Relaxed surfaces of Mn2FeSi (F-43m)

Miller indices refer to the conventional cell with roughly a = 5.5 Å. A slab's termination, or an adsorbate's site, needn't be the most stable one. Unless it was free, the lattice is the bulk crystal's, which may come from another functional.

A (110) slab (12 Fe, 24 Mn and 12 Si atoms), relaxed in PBEsol:
48
Lattice="6.7527 0 0 -2.2619 6.3802 0 0 0 24.0506" pbc="T T F"
Mn 5.607 0.729 7.113
Si 3.275 2.346 7.079
Mn 5.524 3.114 7.122
Mn 1.1 3.919 7.113
Si -1.233 5.537 7.079
Mn 1.017 6.304 7.122
Fe 1.05 1.558 7.215
Fe 3.295 4.748 7.215
Mn 0.027 0.041 9.089
Mn 2.295 0.82 9.068
Fe 4.534 1.618 9.066
Si 0.03 2.431 9.124
Mn 2.272 3.231 9.089
Mn 4.54 4.01 9.068
Fe 0.027 4.808 9.066
Si 2.276 5.622 9.124
Mn 5.66 0.823 11.041
Si 3.413 2.418 11.046
Mn 1.152 4.013 11.041
Si -1.094 5.608 11.046
Mn 3.41 0.027 11.055
Fe 1.16 1.621 11.055
Mn -1.097 3.217 11.055
Fe 3.405 4.811 11.055
Mn 0.034 0.027 12.996
Mn 2.283 0.823 13.01
Fe 4.536 1.621 12.995
Si 0.037 2.418 13.005
Mn 2.279 3.217 12.996
Mn 4.529 4.013 13.01
Fe 0.029 4.811 12.995
Si 2.282 5.608 13.005
Si 3.406 2.431 14.927
Si -1.101 5.622 14.927
Mn 3.403 0.041 14.961
Mn 5.671 0.82 14.983
Fe 1.158 1.618 14.984
Mn -1.104 3.231 14.961
Mn 1.164 4.01 14.983
Fe 3.403 4.808 14.984
Fe 4.426 1.558 16.836
Fe -0.081 4.748 16.836
Mn 2.231 0.729 16.938
Mn 2.148 3.114 16.928
Mn 4.476 3.919 16.938
Mn 4.393 6.304 16.928
Si -0.102 2.346 16.971
Si 2.144 5.537 16.971

A (111) slab (4 Fe, 8 Mn and 4 Si atoms, net moment 4.5 μB), relaxed in PBEsol with the first 6 atoms held:
16
Lattice="3.9082 0 0 -1.9541 3.3846 0 0 0 26.2151" pbc="T T F"
Si 0 2.256 11.121
Fe 0 0 11.912
Mn 1.954 1.128 12.711
Mn 0 2.256 13.505
Si 0 0 14.303
Fe 1.954 1.128 15.094
Mn 0 0 7.076
Si 1.954 1.128 8.017
Fe 0 2.256 8.678
Mn 0 0 9.539
Mn 1.954 1.128 10.345
Mn 0 2.256 15.882
Mn 0 0 16.716
Si 1.954 1.128 17.599
Fe 0 2.256 18.172
Mn 0 0 19.065

A (331) slab (10 Fe, 20 Mn and 10 Si atoms, net moment 1.8 μB), relaxed in PBEsol with the first 14 atoms held:
40
Lattice="3.9082 0 0 1.9541 8.5046 0 0 0 26.627" pbc="T T F"
Fe 1.954 1.326 11.254
Si 1.954 8.49 11.574
Mn 3.908 7.144 11.888
Mn 1.954 5.801 12.206
Fe 3.908 4.455 12.521
Si 1.954 3.115 12.84
Mn 3.908 1.769 13.155
Mn 1.954 0.426 13.472
Fe 1.954 7.585 13.787
Si 3.908 6.245 14.107
Mn 1.954 4.899 14.421
Mn 3.908 3.556 14.739
Fe 1.954 2.211 15.054
Si 3.908 0.87 15.373
Mn 3.908 1.742 7.179
Fe 1.954 0.387 7.632
Si 1.954 7.592 7.724
Mn 3.908 6.192 8.028
Mn 1.954 4.925 8.359
Fe 3.908 3.562 8.741
Si 1.954 2.319 8.925
Mn 3.908 0.913 9.352
Mn 3.908 8.033 9.716
Fe 1.954 6.688 9.978
Si 3.908 5.358 10.318
Mn 1.954 4.023 10.606
Mn 3.908 2.673 10.927
Mn 3.908 8.021 15.69
Mn 1.954 6.7 16.05
Fe 3.908 5.338 16.324
Si 1.954 4.008 16.591
Mn 3.908 2.698 16.938
Mn 1.954 1.311 17.309
Fe 1.954 8.47 17.655
Si 3.908 7.128 17.906
Mn 1.954 5.797 18.281
Mn 3.908 4.467 18.545
Fe 1.954 3.187 18.736
Si 3.908 1.984 19.182
Mn 1.954 0.557 19.441

A (100) slab (8 Fe, 16 Mn and 8 Si atoms), relaxed in PBEsol with the first 16 atoms held:
32
Lattice="3.9082 0 0 0 7.8021 0 0 0 23.9426" pbc="T T F"
Fe 0 0.005 9.902
Mn 1.954 1.957 9.901
Fe 0 3.906 9.902
Mn 1.954 5.858 9.901
Si 1.954 0.013 11.28
Mn 0 1.962 11.281
Si 1.954 3.914 11.28
Mn 0 5.863 11.281
Mn 0 0.014 12.662
Fe 1.954 1.963 12.663
Mn 0 3.915 12.662
Fe 1.954 5.864 12.663
Mn 1.954 0.018 14.042
Si 0 1.97 14.041
Mn 1.954 3.92 14.042
Si 0 5.872 14.041
Mn 0 0.045 6.847
Mn 0 3.946 6.847
Fe 1.954 1.891 7.152
Fe 1.954 5.792 7.152
Mn 1.954 3.843 8.422
Mn 1.954 7.744 8.422
Si 0 1.974 8.5
Si 0 5.875 8.5
Fe 0 0.02 15.43
Mn 1.954 1.988 15.435
Fe 0 3.921 15.43
Mn 1.954 5.889 15.435
Si 1.954 0.038 16.672
Si 1.954 3.939 16.672
Mn 0 1.954 16.911
Mn 0 5.855 16.911
